Relaxed surfaces of CaAg2Cd10 (Fmmm)

Miller indices refer to the conventional cell with roughly a = 5.8 Å, b = 14.1 Å, c = 14.3 Å. A slab's termination, or an adsorbate's site, needn't be the most stable one. Unless it was free, the lattice is the bulk crystal's, which may come from another functional.

A (111) slab (6 Ag, 3 Ca and 30 Cd atoms), relaxed in r2SCAN+rVV10 with the first 15 atoms held:
39
Lattice="7.5131 0 0 1.0966 7.4243 0 0 0 29.5627" pbc="T T F"
Cd 8.3 7.21 12.143
Cd 4.48 3.78 12.465
Ag 4.853 0.948 13.209
Cd 7.204 2.525 13.19
Cd 1.645 4.66 13.209
Cd 3.599 6.795 13.228
Cd 6.323 5.54 13.954
Cd 2.503 2.11 14.276
Ca 0 0 15.687
Ag 3.757 0 15.687
Cd 5.226 2.56 15.654
Cd 0.548 3.712 15.687
Cd 3.383 4.864 15.72
Cd 6.107 5.315 17.098
Cd 2.287 1.885 17.42
Cd 6.57 5.566 7.939
Cd 1.793 4.395 8.117
Cd 3.766 6.652 8.111
Cd 4.78 1.037 8.262
Ag 7.142 2.774 8.453
Cd 7.508 0.016 8.926
Cd 4.497 3.827 9.066
Ca 2.192 1.884 10.643
Ag 5.847 1.87 10.748
Cd 2.749 5.564 10.685
Cd 7.343 4.415 10.829
Cd 5.508 6.671 10.892
Ag 3.722 6.539 18.115
Cd 5.053 0.62 18.212
Cd 6.987 2.716 18.222
Cd 1.384 4.932 18.197
Cd 4.194 3.659 18.615
Cd 0.296 0.164 19.404
Ca 6.379 5.436 20.531
Cd 3.117 0.641 20.619
Cd 1.29 2.981 20.606
Ag 2.841 5.518 20.617
Cd 6.078 1.675 21.031
Cd 3.966 3.304 21.669

A (011) slab (6 Ag, 3 Ca and 30 Cd atoms), relaxed in r2SCAN+rVV10 with the first 13 atoms held:
39
Lattice="5.7407 0 0 0 9.8128 0 0 0 28.3299" pbc="T T F"
Cd 2.87 1.468 12.416
Cd 0 2.787 12.444
Ca 2.87 4.9 12.481
Cd 0 7.013 12.519
Cd 2.87 8.332 12.546
Cd 0 9.744 13.955
Cd 0 4.94 14.594
Cd 1.435 2.45 14.935
Cd 4.306 2.45 14.935
Ag 1.435 7.356 14.935
Ag 4.306 7.356 14.935
Cd 2.87 9.773 15.275
Cd 2.87 4.969 15.914
Cd 2.87 7.679 7.332
Cd 2.87 2.147 7.477
Cd 0 6.375 7.451
Cd 0 3.43 7.584
Ca 0 9.786 7.663
Cd 2.87 4.87 8.944
Cd 2.87 0.053 9.633
Ag 1.449 2.489 10.023
Ag 4.292 2.489 10.023
Cd 1.447 7.374 10.015
Cd 4.293 7.374 10.015
Cd 0 4.89 10.425
Cd 0 0.085 10.984
Cd 0 6.422 17.325
Ca 0 9.806 17.303
Cd 2.87 2.039 17.423
Cd 0 3.476 17.401
Cd 2.87 7.671 17.413
Cd 2.87 4.792 19.059
Cd 2.87 9.774 19.666
Ag 1.398 2.367 19.761
Ag 4.343 2.367 19.761
Cd 1.422 7.284 20.02
Cd 4.319 7.284 20.02
Cd 0 4.776 20.149
Cd 0 0.028 20.555

A (001) slab (4 Ag, 2 Ca and 20 Cd atoms), relaxed in r2SCAN+rVV10:
26
Lattice="5.7407 0 0 2.8704 6.9432 0 0 0 28.8886" pbc="T T F"
Cd 5.013 0 7.96
Cd 5.713 2.639 8.654
Cd 2.843 4.304 8.654
Cd 2.708 1.425 9.343
Cd 5.578 5.518 9.343
Ag 4.257 3.47 11.015
Ag 7.127 3.474 11.015
Ca 5.719 0 11.077
Cd 2.833 1.497 12.404
Cd 5.703 5.446 12.404
Cd 5.696 2.472 13.368
Cd 2.825 4.471 13.368
Cd 1.398 0 14.446
Cd 4.268 0 14.443
Cd 2.825 2.472 15.521
Cd 5.696 4.471 15.521
Cd 5.703 1.497 16.484
Cd 2.833 5.446 16.484
Ca 2.849 0 17.812
Ag 4.257 3.474 17.873
Ag 7.127 3.47 17.873
Cd 5.578 1.425 19.546
Cd 2.708 5.518 19.546
Cd 2.843 2.639 20.235
Cd 5.713 4.304 20.235
Cd 2.143 0 20.929

A (151) slab (10 Ag, 5 Ca and 50 Cd atoms), relaxed in r2SCAN+rVV10 with the first 19 atoms held:
65
Lattice="7.5049 0 0 2.0158 14.9683 0 0 0 27.322" pbc="T T F"
Cd 1.355 3.012 11.578
Cd 6.41 12.223 11.891
Ag 0.549 0.436 12.431
Cd 1.557 7.92 12.431
Cd 4.208 3.616 12.971
Cd 1.759 12.828 13.283
Cd 5.306 0.342 13.507
Cd 3.954 6.717 13.519
Ag 6.956 2.785 13.661
Ca 4.211 10.269 13.661
Cd 7.964 10.269 13.661
Cd 1.101 5.229 13.815
Cd 4.469 13.821 13.803
Cd 6.664 7.711 14.039
Cd 2.199 1.954 14.351
Ag 5.858 5.135 14.891
Cd 6.866 12.619 14.891
Cd 2.013 8.315 15.431
Cd 5.052 2.558 15.744
Ag 6.4 5.818 8.165
Cd 6.349 3.074 8.31
Cd 2.868 9.377 8.349
Cd 4.875 0.697 8.496
Cd 3.693 6.312 8.533
Cd 2.648 12.313 8.634
Cd 1.289 4.438 8.728
Ag 5.713 8.42 8.72
Ca 1.213 0.815 8.871
Cd 7.536 10.817 8.9
Cd 5.611 13.248 8.966
Cd 8.431 7.47 9.225
Cd 3.723 3.241 9.603
Ag 4.803 10.772 9.987
Cd 8.379 13.906 10.414
Cd 3.998 8.183 10.986
Cd 6.044 2.005 11.069
Cd 2.636 5.53 11.206
Ca 6.355 5.539 11.212
Cd 2.068 10.659 11.188
Ag 3.7 13.136 11.162
Cd 6.712 9.088 11.304
Cd 3.314 0.648 11.389
Cd 3.123 5.002 16.028
Cd 1.688 11.397 16.02
Cd 3.772 0.039 16.133
Ca 9.514 14.945 16.102
Ag 4.813 7.453 16.189
Cd 6.336 9.925 16.208
Cd 7.904 3.47 16.261
Cd 4.379 12.398 16.326
Cd 7.664 6.462 16.632
Ag 3.562 9.79 17.374
Cd 2.899 2.449 17.752
Cd 7.419 13.091 18.074
Cd 2.931 7.162 18.305
Cd 5.256 1.018 18.54
Ca 5.455 4.687 18.474
Cd 8.336 9.902 18.548
Ag 2.595 12.309 18.532
Cd 4.246 14.575 18.637
Cd 5.546 8.418 18.837
Cd 0.312 1.992 18.917
Cd 1.501 4.671 18.893
Cd 5.338 11.384 19.042
Cd 7.854 7.15 19.549

A (133) slab (8 Ag, 4 Ca and 40 Cd atoms), relaxed in r2SCAN+rVV10 with the first 22 atoms held:
52
Lattice="9.8128 0 0 4.9127 9.9108 0 0 0 26.3553" pbc="T T F"
Cd 9.866 8.398 11.326
Cd 4.982 1.634 11.6
Cd 3.445 4.89 11.684
Ca 9.825 4.858 11.74
Cd 7.375 9.813 11.74
Ag 12.282 9.813 11.74
Cd 6.393 4.826 11.797
Cd 4.856 8.082 11.88
Cd 9.785 1.318 12.155
Cd 11.938 7.37 13.129
Cd 2.463 2.396 13.161
Ag 7.369 2.396 13.161
Cd 7.713 7.333 13.194
Cd 4.953 3.475 14.168
Cd 4.982 6.622 14.442
Cd 13.258 9.878 14.526
Cd 2.463 4.89 14.582
Ag 7.369 4.89 14.582
Cd 6.393 9.814 14.639
Ca 9.825 9.846 14.582
Cd 9.756 3.159 14.722
Cd 9.785 6.306 14.997
Cd 12.454 7.632 7.639
Cd 9.811 3.477 8.687
Cd 9.851 6.65 8.848
Cd 6.42 0.049 8.875
Cd 3.595 0.092 8.901
Cd 7.364 4.895 8.89
Ag 12.164 4.943 8.975
Cd 4.869 6.328 9.056
Ca 4.907 9.809 9.09
Cd 4.843 3.36 9.182
Cd 2.184 2.338 10.056
Cd 7.288 7.475 10.052
Cd 7.646 2.327 10.208
Ag 12.326 7.321 10.417
Cd 6.986 2.339 15.919
Ag 7.347 7.389 15.934
Cd 2.91 2.273 15.972
Cd 12.338 7.257 16.265
Cd 4.961 8.486 17.083
Cd 9.872 1.64 17.438
Ca 4.872 4.809 17.361
Cd 8.317 4.827 17.385
Ag 7.447 9.805 17.448
Cd 11.172 4.771 17.468
Cd 9.795 8.118 17.488
Cd 12.285 9.819 17.541
Cd 4.913 1.265 18.086
Ag 2.527 2.576 18.643
Cd 7.138 7.157 18.689
Cd 7.31 2.623 18.857

A (115) slab (10 Ag, 5 Ca and 50 Cd atoms), relaxed in r2SCAN+rVV10 with the first 20 atoms held:
65
Lattice="7.5131 0 0 -2.03 14.9664 0 0 0 26.8685" pbc="T T F"
Cd 2.287 0.265 11.286
Cd 3.599 6.72 11.396
Cd -1.721 12.78 11.537
Cd 3.383 3.623 11.984
Cd 6.965 0.431 12.426
Ag 5.95 7.914 12.426
Cd 1.003 12.205 12.868
Cd 6.107 3.049 13.315
Cd 0.787 9.109 13.456
Cd 4.13 0.597 13.566
Ca 1.097 5.564 13.655
Ag 4.853 5.564 13.655
Cd 5.577 10.53 13.744
Cd 3.838 13.047 13.655
Cd 1.406 2.018 13.854
Cd 3.599 8.079 13.995
Cd -0.84 13.888 14.442
Ag 3.757 3.213 14.884
Cd 2.742 10.696 14.884
Cd 6.323 7.504 15.326
Ag 4.992 2.202 7.865
Cd 3.587 9.757 7.871
Cd -0.223 3.542 8.221
Cd -0.241 6.507 8.268
Cd 2.687 7.207 8.275
Cd 2.986 12.463 8.337
Cd 2.365 2.334 8.744
Cd 4.625 4.943 8.725
Cd 0.829 9.809 8.74
Ag 1.68 14.887 8.742
Ca 5.417 14.942 8.842
Cd 5.689 11.432 8.852
Cd 5.48 8.32 9.516
Ag 0.541 12.556 9.822
Cd 1.823 5.012 9.875
Cd 5.094 1.776 10.611
Cd 0.897 7.694 10.922
Cd 2.92 13.678 11.006
Cd 0.525 2.779 11.094
Cd 6.394 5.29 11.184
Ag -0.501 10.253 11.214
Ca 3.271 10.243 11.321
Cd 1.898 13.346 15.76
Ca 6.408 0.904 16.046
Cd 6.11 4.446 15.988
Cd -0.055 10.896 15.98
Ag 2.694 0.875 16.075
Cd 3.335 5.867 16.068
Cd 1.582 8.257 16.134
Cd 4.747 12.337 16.306
Cd 1.39 3.479 16.481
Cd 4.548 9.339 16.989
Ag -0.356 13.514 17.447
Cd 0.473 5.987 17.754
Cd 4.069 2.65 17.871
Cd 5.261 6.683 18.288
Ca 2.156 11.305 18.442
Ag -1.447 11.207 18.529
Cd 2.041 14.728 18.47
Cd 1.269 1.126 18.558
Cd 6.765 3.168 18.589
Cd -0.147 8.788 18.562
Cd 2.665 7.924 18.902
Cd 4.698 13.855 18.85
Cd 2.934 4.963 18.988

A (131) slab (6 Ag, 3 Ca and 30 Cd atoms), relaxed in r2SCAN+rVV10 with the first 16 atoms held:
39
Lattice="7.5049 0 0 -3.2934 10.5599 0 0 0 25.2415" pbc="T T F"
Cd 1.355 5.988 10.698
Cd 4.208 7.505 10.756
Cd 6.404 0.254 10.998
Cd 3.752 4.565 11.475
Ag -1.647 9.845 11.475
Cd 1.101 8.876 11.953
Cd 3.296 1.626 12.194
Cd 6.15 3.142 12.253
Cd 1.355 3.987 12.991
Ag 0.549 1.283 13.219
Ca -1.098 6.563 13.219
Cd 2.655 6.563 13.219
Cd 3.954 9.139 13.448
Cd 5.306 0.941 14.244
Cd -0.841 9.985 14.185
Cd 4.208 4.251 14.485
Cd 5.224 6.919 7.744
Ag 0.519 5.957 8.023
Cd 6.071 0.614 8.071
Cd 3.146 5.055 8.365
Cd 2.201 8.271 8.635
Cd -2.44 9.741 8.655
Cd 4.599 2.69 9.313
Cd 3.554 0.042 9.433
Ca 1.101 2.562 9.743
Ag -0.55 7.874 9.805
Cd -1.317 5.016 9.937
Ag -0.54 3.263 14.929
Cd 1.603 8.679 15.168
Cd 2.334 2.194 15.375
Cd 1.068 5.821 15.735
Cd 3.897 7.17 15.956
Ag -1.609 5.317 16.536
Cd -0.955 8.095 16.512
Ca -0.008 0.03 16.563
Cd 3.666 0.088 17.001
Cd 5.214 2.468 17.095
Cd 3.202 4.539 17.34
Cd 0.531 3.418 17.512

A (111) slab (6 Ag, 3 Ca and 30 Cd atoms), relaxed in r2SCAN+rVV10 with the first 13 atoms held:
39
Lattice="7.5131 0 0 1.0966 7.4243 0 0 0 28.5073" pbc="T T F"
Cd 6.107 5.315 12.465
Cd 2.287 1.885 12.788
Cd 5.01 0.63 13.513
Cd 6.965 2.764 13.532
Ag 3.757 6.477 13.532
Cd 1.406 4.899 13.551
Cd 4.13 3.644 14.276
Cd 0.309 0.214 14.599
Cd 3.033 0.665 15.977
Cd 5.868 1.817 16.009
Cd 1.19 2.969 16.042
Ag 2.66 5.529 16.009
Ca 6.416 5.529 16.009
Cd 1.116 7.362 7.958
Cd 7.064 2.7 8.324
Cd 1.693 4.595 8.348
Cd 4.385 3.637 8.398
Cd 3.843 6.487 8.496
Ag 5.007 0.875 8.791
Cd 6.503 5.527 9.223
Cd 2.257 1.822 9.251
Cd 0.582 3.63 10.981
Ag 4.729 7.408 11.051
Cd 5.143 2.524 11.19
Cd 3.301 4.8 11.217
Ca 8.605 7.419 11.197
Cd 3.873 3.392 17.373
Cd 0.104 0.023 17.729
Ag 1.534 4.623 18.437
Cd 4.759 0.864 18.495
Cd 6.661 3.136 18.491
Cd 4.008 6.114 18.464
Cd 1.935 1.728 19.299
Cd 6.725 5.824 19.829
Ca 4.216 3.635 20.812
Cd 2.032 6.288 20.815
Cd 6.63 1.156 20.894
Ag 0.587 3.62 20.909
Cd 3.6 0.105 21.22

A (133) slab (8 Ag, 4 Ca and 40 Cd atoms), relaxed in r2SCAN+rVV10 with the first 22 atoms held:
52
Lattice="9.8128 0 0 4.9127 9.9108 0 0 0 26.388" pbc="T T F"
Cd 9.853 8.528 11.358
Cd 4.969 1.764 11.633
Cd 3.432 5.02 11.717
Cd 2.45 0.032 11.773
Ag 7.356 0.032 11.773
Cd 6.381 4.956 11.829
Ca 9.813 4.988 11.773
Cd 4.843 8.212 11.913
Cd 9.773 1.448 12.188
Cd 2.45 2.526 13.194
Ag 7.356 2.526 13.194
Cd 7.7 7.463 13.227
Cd 11.926 7.5 13.161
Cd 4.94 3.605 14.2
Cd 4.969 6.752 14.475
Ca 4.9 0.065 14.615
Cd 8.332 0.097 14.559
Ag 7.356 5.02 14.615
Cd 12.263 5.02 14.615
Cd 1.468 0.033 14.671
Cd 9.744 3.289 14.755
Cd 9.773 6.436 15.03
Cd 7.446 2.298 7.54
Cd 12.462 7.654 7.648
Cd 9.834 3.604 8.485
Cd 7.331 5.026 8.759
Cd 6.373 0.077 8.941
Cd 9.825 6.714 8.875
Cd 3.554 0.32 8.98
Cd 4.829 3.348 9.042
Ag 12.159 5.052 9.012
Ca 9.775 0.061 9.077
Cd 4.857 6.374 9.252
Cd 7.301 7.595 10.055
Cd 2.089 2.527 10.151
Ag 12.304 7.486 10.419
Cd 7.72 2.594 10.458
Ag 7.331 7.556 15.942
Cd 2.833 2.422 15.981
Cd 7.015 2.575 16.145
Cd 12.335 7.349 16.305
Cd 4.938 8.543 17.233
Cd 9.848 1.659 17.31
Ca 4.828 4.97 17.345
Cd 7.326 0.03 17.444
Cd 8.284 4.824 17.454
Cd 9.758 8.202 17.505
Ag 7.421 9.902 17.507
Cd 11.129 4.929 17.56
Cd 4.902 1.448 17.852
Ag 2.465 2.66 18.645
Cd 7.123 7.154 18.695

A (153) slab (10 Ag, 5 Ca and 50 Cd atoms), relaxed in r2SCAN+rVV10 with the first 24 atoms held:
65
Lattice="11.056 0 0 -0.122 11.3681 0 0 0 26.6077" pbc="T T F"
Cd 7.779 10.96 11.316
Cd 1.057 2.851 11.908
Ca 6.585 2.851 11.908
Ag 0.996 8.535 11.908
Cd 5.269 6.11 12.5
Cd 9.74 1.401 12.711
Cd 4.97 11.24 12.735
Cd 1.37 11.324 12.8
Cd 9.877 4.276 13.008
Ag 9.816 9.96 13.008
Cd 7.206 8.597 13.215
Cd 10.014 7.152 13.304
Cd 3.606 8.681 13.28
Cd 3.429 2.443 13.515
Ag 7.703 0.018 14.107
Ca 2.114 5.702 14.107
Cd 7.642 5.702 14.107
Cd 0.798 8.961 14.7
Cd 0.621 2.723 14.935
Cd 5.269 4.252 14.91
Cd 8.077 2.807 14.999
Ag 5.467 1.443 15.207
Cd 5.406 7.127 15.207
Cd 2.857 0.08 15.414
Ag 10.034 2.818 7.764
Cd 10.234 5.633 8.425
Cd 7.587 7.071 8.378
Cd 2.619 5.646 8.487
Cd 7.801 9.901 8.504
Cd 7.817 1.385 8.693
Ag 7.633 4.267 8.679
Cd 1.522 3.011 8.764
Cd 5.139 2.909 8.976
Cd 0.874 8.003 9.051
Ag 5.382 5.679 9.626
Ca 10.984 0.052 9.71
Cd 5.357 11.356 9.665
Cd 2.895 9.852 10.231
Cd 9.558 3.183 10.41
Cd 5.675 8.496 10.376
Cd 9.398 8.429 10.533
Cd 3.13 1.307 10.559
Ag 3.171 7.082 10.894
Cd 0.579 5.703 11.108
Cd 8.012 5.867 11.131
Cd 3.474 4.23 11.177
Cd 10.413 0.146 15.366
Cd 5.497 9.981 15.371
Cd 9.849 5.433 16.008
Ag 3.219 2.844 16.229
Ca 8.81 8.629 16.233
Cd 3.302 8.608 16.712
Cd 7.43 0.211 17.054
Cd 0.815 7.186 17.073
Ag 1.149 4.417 17.193
Cd 3.705 5.723 17.166
Cd 7.128 5.725 17.346
Cd 9.692 2.936 17.541
Cd 1.02 10.052 17.577
Cd 6.476 2.902 17.678
Cd 6.037 8.423 17.922
Cd 1.334 1.6 17.954
Ca 4.394 0.103 18.242
Cd 9.901 0.131 18.292
Cd 3.847 3.329 18.873

A (012) slab (16 Ag, 8 Ca and 80 Cd atoms), relaxed in r2SCAN+rVV10:
104
Lattice="5.7407 0 0 0 31.0428 0 0 0 27.4276" pbc="T T F"
Cd 2.87 30.407 7.881
Ag 1.437 28.073 7.993
Ag 4.303 28.073 7.993
Cd 0 25.588 8.075
Cd 0 3.142 8.232
Cd 2.87 18.535 8.196
Cd 2.87 2.156 8.311
Cd 2.87 10.084 8.296
Cd 0 17.579 8.313
Cd 1.415 23.124 8.78
Cd 4.326 23.124 8.78
Cd 1.447 7.651 8.869
Cd 4.294 7.651 8.869
Cd 2.87 5.044 9.037
Cd 0 20.519 9.018
Cd 2.87 25.774 8.958
Cd 0 10.417 9.133
Ca 2.87 15.488 9.167
Ca 0 31.036 9.175
Cd 0 13.349 9.413
Cd 2.87 12.314 9.958
Cd 2.87 20.994 10.114
Cd 0 5.561 10.239
Cd 0 27.581 10.314
Ag 1.418 18.605 10.749
Ag 4.323 18.605 10.749
Ag 1.453 3.163 10.765
Ag 4.288 3.163 10.765
Cd 0 16.136 10.883
Cd 2.87 0.719 10.951
Cd 0 24.784 11.142
Cd 2.87 9.452 11.264
Cd 2.87 23.685 11.41
Cd 0 8.256 11.492
Cd 2.87 26.759 11.84
Cd 0 11.227 12.046
Cd 1.473 29.473 11.96
Cd 4.268 29.473 11.96
Cd 1.423 13.901 12.064
Cd 4.318 13.901 12.064
Ca 0 21.663 12.211
Cd 0 1.126 12.297
Ca 2.87 6.234 12.299
Cd 2.87 16.62 12.31
Cd 0 4.222 12.931
Cd 2.87 19.763 12.86
Cd 2.87 2.941 13.297
Cd 2.87 11.705 13.31
Cd 0 18.459 13.296
Cd 0 27.257 13.311
Ag 1.441 24.854 13.64
Ag 4.3 24.854 13.64
Ag 1.441 9.302 13.787
Ag 4.3 9.302 13.787
Cd 2.87 0.172 14.13
Cd 0 6.899 14.117
Cd 0 15.698 14.132
Cd 2.87 22.452 14.117
Cd 0 29.934 14.496
Cd 2.87 14.393 14.567
Cd 0 1.987 15.13
Cd 2.87 17.537 15.118
Ca 2.87 27.923 15.129
Ca 0 12.493 15.216
Cd 1.423 20.256 15.363
Cd 4.318 20.256 15.363
Cd 0 22.929 15.382
Cd 1.473 4.684 15.468
Cd 4.268 4.684 15.468
Cd 2.87 7.397 15.587
Cd 0 25.9 15.936
Cd 2.87 10.471 16.018
Cd 2.87 24.704 16.164
Cd 0 9.372 16.285
Cd 2.87 2.395 16.477
Cd 0 18.021 16.545
Ag 1.418 15.551 16.679
Ag 4.323 15.551 16.679
Ag 1.453 30.994 16.662
Ag 4.288 30.994 16.662
Cd 0 6.576 17.113
Cd 0 28.595 17.189
Cd 2.87 13.163 17.314
Cd 2.87 21.842 17.469
Cd 0 20.808 18.014
Ca 0 3.12 18.252
Ca 2.87 18.669 18.26
Cd 0 23.74 18.295
Cd 0 13.638 18.409
Cd 2.87 29.113 18.391
Cd 2.87 8.383 18.469
Cd 1.415 11.032 18.648
Cd 4.326 11.032 18.648
Cd 1.447 26.506 18.558
Cd 4.294 26.506 18.558
Cd 2.87 0.958 19.116
Cd 0 16.578 19.114
Cd 2.87 24.072 19.132
Cd 2.87 15.621 19.232
Cd 0 31.015 19.196
Ag 1.437 6.084 19.435
Ag 4.303 6.084 19.435
Cd 0 8.569 19.353
Cd 2.87 3.749 19.547

A (001) slab (4 Ag, 2 Ca and 20 Cd atoms), relaxed in r2SCAN+rVV10 with the first 10 atoms held:
26
Lattice="5.7407 0 0 2.8704 6.9432 0 0 0 27.801" pbc="T T F"
Cd 2.87 1.522 12.444
Cd 5.741 5.422 12.444
Cd 5.741 2.474 13.357
Cd 2.87 4.469 13.357
Cd 1.435 0 14.444
Cd 4.306 0 14.444
Cd 2.87 2.474 15.532
Cd 5.741 4.469 15.532
Cd 5.741 1.522 16.445
Cd 2.87 5.422 16.445
Cd 1.389 0 7.47
Cd 4.352 0 7.47
Cd 5.741 2.404 8.675
Cd 2.87 4.54 8.675
Cd 2.87 1.537 9.448
Cd 5.741 5.406 9.448
Ag 1.435 3.472 10.988
Ag 4.306 3.472 10.988
Ca 0 0 11.084
Ca 2.87 0 17.879
Ag 1.435 3.472 17.869
Ag 4.306 3.472 17.869
Cd 5.741 1.413 19.505
Cd 2.87 5.53 19.505
Cd 2.87 2.393 20.102
Cd 5.741 4.551 20.102
